Relaxed surfaces of Ca3Ge4Ga2O14 (P321)

Miller indices refer to the conventional cell with roughly a = 8.1 Å, c = 5.0 Å. A slab's termination, or an adsorbate's site, needn't be the most stable one. Unless it was free, the lattice is the bulk crystal's, which may come from another functional.

A (10-11) slab (9 Ca, 6 Ga, 12 Ge and 42 O atoms), relaxed in r2SCAN with the first 28 atoms held:
69
Lattice="8.1242 0 0 4.0621 8.5648 0 0 0 27.0403" pbc="T T F"
O 10.547 6.466 11.263
Ca 6.39 0.318 11.412
O 7.917 2.215 11.506
O 5.066 2.793 11.522
Ge 6.133 4.178 11.706
O 5.066 5.562 11.89
O 7.917 6.141 11.906
Ca 6.39 8.037 12
O 2.423 1.89 12.149
Ge 9.12 2.761 12.689
Ga 4.062 2.192 12.958
O 4.062 7.944 13.018
O 4.697 0.461 13.141
O 9.526 4.442 13.086
O 6.93 4.147 13.29
Ca 3.467 5.57 13.712
Ge 8.124 5.57 13.712
O 6.93 6.994 14.134
O 8.759 2.114 14.283
O 9.526 6.699 14.339
O 4.062 3.197 14.406
Ga 8.124 0.384 14.466
Ge 9.12 8.379 14.735
O 6.485 0.686 15.275
Ca 6.39 3.103 15.425
O 7.917 5 15.518
O 5.066 5.578 15.534
Ge 6.133 6.963 15.718
O 5.556 0.193 7.358
O 4.742 2.875 7.821
O 7.422 3.01 7.826
O 6.503 7.679 7.765
Ge 6.056 1.787 7.939
Ca 5.97 4.898 8.039
Ga 8.334 7.932 8.342
O 1.356 1.797 8.97
Ge 1.838 0.136 9.064
O 4.097 5.117 9.107
O 8.658 6.305 9.052
O 6.736 1.365 9.526
Ge 8.023 2.756 9.649
Ca 3.369 3.004 9.591
O 3.488 0.354 9.822
O 6.873 4.218 10.107
O 9.421 3.97 10.229
O 4.874 7.902 10.235
Ga 4.077 6.227 10.454
Ge 9.08 5.665 10.615
O 5.141 8.408 15.891
O 3.919 0.503 15.962
Ca 2.292 2.455 16.119
O 2.403 4.837 16.321
Ge 9.005 5.632 16.811
O 7.239 6.848 17.048
Ga 4.068 5.099 17.167
O 9.675 7.271 17.204
O 8.526 2.097 17.48
O 6.142 3.878 17.452
Ge 8.334 8.416 17.678
Ca 11.706 8.529 17.655
O 5.545 1.12 18.128
O 3.695 3.389 18.102
O 4.479 6.485 18.245
Ga 7.798 3.395 18.442
O 8.552 5.05 18.447
Ge 5.259 2.798 18.59
Ca 6.512 6.291 19.107
O 7.366 8.377 19.083
O 6.482 3.17 19.83

A (10-10) slab (6 Ca, 4 Ga, 8 Ge and 28 O atoms), relaxed in r2SCAN:
46
Lattice="4.8841 0 0 0 8.1242 0 0 0 28.3851" pbc="T T F"
O 1.719 3.807 7.409
O 1.224 7.421 7.407
Ca 0.265 5.466 7.738
Ga 2.55 0.011 8.212
O 3.263 1.559 8.719
Ge 2.409 3.123 8.797
O 3.77 4.222 9.271
O 3.593 7.014 9.28
O 1.205 5.308 9.821
O 1.198 2.714 10.1
Ge 2.638 6.096 10.47
Ge 0.069 4.084 10.728
Ca 4.842 0.725 10.829
O 1.802 7.424 11.319
O 3.835 2.727 11.442
O 3.812 5.377 11.588
O 1.2 4.317 12.257
Ge 2.462 3.106 12.47
O 1.533 1.65 12.797
Ga 2.403 0.011 12.908
O 4.173 0.023 12.996
Ca 4.85 5.744 13.754
O 3.328 3.385 13.989
O 1.556 7.447 14.396
Ca 0.034 1.682 14.631
O 0.711 4.085 15.39
Ga 2.481 4.073 15.477
O 3.351 5.712 15.588
Ge 2.422 7.168 15.915
O 3.684 0.255 16.128
O 1.072 1.315 16.797
O 1.049 6.789 16.943
O 3.082 3.362 17.067
Ca 0.042 4.787 17.556
Ge 4.815 0.022 17.657
Ge 2.246 2.034 17.915
O 3.686 6.776 18.285
O 3.679 1.246 18.565
O 1.114 0.16 19.114
O 1.291 2.952 19.105
Ge 2.475 7.185 19.588
O 1.621 5.621 19.666
Ga 2.334 4.073 20.173
Ca 4.619 1.404 20.648
O 3.66 3.359 20.978
O 3.165 7.869 20.976

A (10-11) slab (9 Ca, 6 Ga, 12 Ge and 42 O atoms), relaxed in r2SCAN with the first 27 atoms held:
69
Lattice="8.1242 0 0 4.0621 8.5648 0 0 0 26.9068" pbc="T T F"
O 10.547 6.466 11.373
Ca 6.39 0.318 11.522
O 7.917 2.215 11.616
O 5.066 2.793 11.632
Ge 6.133 4.178 11.816
O 5.066 5.562 12
O 7.917 6.141 12.016
Ca 6.39 8.037 12.109
O 2.423 1.89 12.259
Ge 9.12 2.761 12.799
Ga 4.062 2.192 13.068
O 4.062 7.944 13.128
O 9.526 4.442 13.195
O 4.697 0.461 13.251
O 6.93 4.147 13.4
Ca 3.467 5.57 13.822
Ge 8.124 5.57 13.822
O 6.93 6.994 14.244
O 8.759 2.114 14.393
O 9.526 6.699 14.448
O 4.062 3.197 14.516
Ga 8.124 0.384 14.576
Ge 9.12 8.379 14.845
O 6.485 0.686 15.385
Ca 6.39 3.103 15.534
O 7.917 5 15.628
O 5.066 5.578 15.644
O 12.006 8.388 7.532
O 5.304 0.13 7.635
Ca 10.66 6.722 7.733
O 7.449 2.989 7.941
Ge 6.102 1.688 8.083
O 4.797 2.836 8.101
Ca 5.988 4.838 8.234
O 6.482 7.59 8.155
Ge 5.102 8.561 8.715
Ga 8.097 8.066 8.893
O 3.955 5.448 8.971
O 8.843 6.348 9.147
O 1.399 1.679 9.166
O 6.815 1.348 9.653
Ge 8.089 2.725 9.761
Ca 3.382 2.6 9.904
O 6.907 4.245 10.231
O 9.467 3.957 10.307
O 3.974 0.384 10.434
O 4.777 7.92 10.356
Ga 4.078 6.239 10.583
Ge 9.094 5.641 10.759
Ge 6.107 6.97 15.844
O 3.881 0.488 15.966
O 5.13 8.446 15.981
Ca 2.248 2.267 16.188
O 2.377 4.517 16.614
Ge 9.017 5.391 16.988
O 9.424 7.103 17.119
Ga 4.083 5.078 17.225
O 7.908 2.23 17.369
O 4.926 3.376 17.358
O 6.852 7.118 17.463
Ge 8.139 8.347 17.629
Ca 11.596 8.398 17.722
O 4.035 6.425 18.306
O 3.222 1.396 18.384
O 5.502 0.564 18.471
O 8.31 4.892 18.516
Ga 7.381 3.372 18.621
Ge 4.822 2.194 18.673
O 5.993 2.942 19.758

A (11-21) slab (12 Ca, 8 Ga, 16 Ge and 56 O atoms), relaxed in r2SCAN with the first 38 atoms held:
92
Lattice="9.4793 0 0 -0.9649 9.43 0 0 0 27.5928" pbc="T T F"
Ga 0.24 3.765 11.627
O 7.883 4.009 11.581
O 6.775 8.89 11.597
Ga 3.828 0.741 11.76
Ca 7.028 1.767 11.922
O 0.353 1.931 11.864
Ca 1.042 7.172 11.922
O 5.452 5.188 11.95
O 8.154 6.794 12.355
Ge 7.144 5.34 12.459
Ge 4.585 7.651 12.459
Ca 3.547 3.928 12.798
O 1.148 4.771 12.754
O 4.155 9.324 12.783
O 3.186 6.71 12.955
O 2.855 1.621 13.067
O -0.132 8.967 13.078
Ge 1.146 1.27 13.286
Ge 7.549 8.361 13.255
O 5.929 7.417 13.592
O 8.088 0.695 13.837
O 5.437 2.522 13.756
O 7.32 4.925 14.158
O 0.777 2.247 14.72
O 0.921 6.796 14.704
Ga 2.756 6.552 14.75
Ga 6.345 3.528 14.884
Ca 4.523 0.529 15.045
Ca 0.066 4.554 15.045
O 2.869 4.719 14.987
O 7.969 7.975 15.073
O 2.156 0.152 15.478
Ge 8.066 1.008 15.582
Ge 0.182 8.127 15.582
O 7.636 2.681 15.907
Ca 6.063 6.716 15.921
O 3.664 7.558 15.878
O 6.667 0.067 16.078
O -0.571 5.906 7.72
O 1.179 8.786 7.982
O 5.109 1.418 8.238
Ga 0.231 7.31 8.404
Ga 6.822 1.028 8.638
O 3.73 5.839 8.673
O 2.852 3.076 8.811
O 5.838 8.682 8.833
Ca 3.096 8.155 8.919
Ca 8.004 4.399 8.961
Ca 1.206 0.916 9.346
O 8.106 1.987 9.305
Ge 4.496 2.722 9.263
O 5.642 4.044 9.31
Ge 2.262 4.866 9.451
O 1.457 6.486 9.721
O 8.608 8.313 9.661
O 0.717 3.959 9.85
O 6.66 6.251 9.898
Ge 6.953 7.983 10.017
Ge 4.904 5.58 10.1
O 1.841 9.158 10.748
O 3.385 4.693 10.82
O 4.506 7.364 10.752
O 4.818 2.044 10.917
O 5.413 4.4 16.222
Ge 1.429 1.696 16.379
Ge 3.707 4.095 16.353
O 3.556 2.281 16.451
O 9.363 0.817 16.779
O 1.29 3.465 17.023
O 7.933 5.399 17.051
O 0.311 7.81 17.341
O 3.443 5.047 17.802
Ga 5.372 9.318 17.902
Ca 2.716 7.262 17.979
O 5.378 7.467 18.041
O 4.472 0.058 18.058
Ca 7.288 3.322 18.145
O 1.987 1.216 18.198
Ge 3.686 1.586 18.196
Ga 8.797 6.455 18.191
O 7.267 1.043 18.836
Ge 1.126 3.964 18.824
O 0.886 5.704 18.849
O 4.697 2.752 18.957
Ca 9.355 0.707 19.128
O -0.194 2.979 19.315
O 5.982 4.773 19.286
Ge 4.123 4.498 19.405
Ge 5.954 6.536 19.426
O 7.609 7.162 19.571
O 2.539 3.788 19.921
O 4.253 6.239 20.127

A (02-21) slab (12 Ca, 8 Ga, 16 Ge and 56 O atoms), relaxed in r2SCAN with the first 39 atoms held:
92
Lattice="8.1242 0 0 -4.0621 12.0382 0 0 0 26.1535" pbc="T T F"
O -2.423 10.391 10.943
O 3.427 0.482 11.204
O 4.062 3.228 11.301
O 0.207 9.742 11.256
Ga 4.062 11.194 11.258
Ca 1.734 2.208 11.377
Ge -0.995 4.937 11.767
O 3.058 6.104 11.755
Ge 0 7.926 11.795
Ca 4.657 7.926 11.795
O 3.058 9.748 11.835
Ge -0.995 10.915 11.823
Ca 5.796 1.606 12.213
O 0 0.586 12.289
Ga 4.062 4.659 12.332
O 0.207 6.11 12.334
O -0.635 3.332 12.386
O 5.701 5.462 12.648
O -1.401 8.533 12.934
O 1.194 8.323 13.226
Ge 1.991 9.908 13.222
O 1.194 11.492 13.219
O -1.401 11.282 13.51
O 1.639 2.316 13.797
O 4.269 1.667 14.111
Ga 0 3.119 14.113
O 3.427 4.445 14.059
Ca 1.734 6.171 14.232
O 4.062 7.191 14.156
Ge -0.995 8.9 14.621
O 3.058 10.068 14.61
Ca -3.467 11.889 14.65
Ge 0 11.889 14.65
O 7.12 1.673 14.689
Ge 3.067 2.84 14.678
O 0 4.549 15.143
Ca 5.796 5.569 15.067
Ga 4.062 8.622 15.186
O 0.207 10.074 15.189
O 1.369 0.384 7.284
O 1.301 3.533 7.608
Ge 1.759 1.88 7.959
O 6.955 2.795 8.183
O 5.638 6.302 8.156
O -0.65 8.608 8.207
O 0.161 5.835 8.343
Ga 4.114 7.183 8.435
Ca -2.155 10.383 8.36
O 3.37 2.089 8.637
O 0 11.167 8.606
O 3.822 8.864 8.696
Ge 0.065 4.117 8.81
Ge -1.019 7.066 8.83
O 3.156 5.77 9.026
Ge 7.227 1.23 9.109
Ca 1.448 9.577 9.121
Ca 4.794 3.817 9.151
O 3.34 11.53 9.441
Ga 4.143 0.634 9.48
O 0.737 1.756 9.542
O 5.728 1.485 9.985
O -1.348 4.517 10.095
O 1.213 4.352 10.316
Ge 1.996 5.944 10.346
O 1.235 7.536 10.376
O -1.401 7.338 10.605
O -0.765 7.321 15.299
O -2.471 9.559 15.435
O 2.662 0.5 15.874
O 5.151 3.329 15.996
O 5.275 0.237 16.083
Ge 6.029 1.825 16.062
O 2.49 3.295 16.285
O 1.587 6.583 16.521
O 4.337 5.489 16.65
Ga -0.202 7.075 17.123
O 3.763 8.145 17.147
Ge 3.859 3.859 17.324
Ca 1.292 10.27 17.341
Ca 0.468 4.074 17.361
Ge 3.105 6.502 17.362
O 7.099 2.039 17.457
Ge 3.041 0.901 17.638
O -0.974 5.603 17.694
O 3.819 11.011 17.654
O -0.224 8.713 17.829
Ca -2.196 9.75 17.785
Ga 0.013 0.657 17.965
O 4.119 2.259 18.127
O 1.522 1.52 18.332
O -0.599 11.398 18.26
O 2.819 5.01 18.437
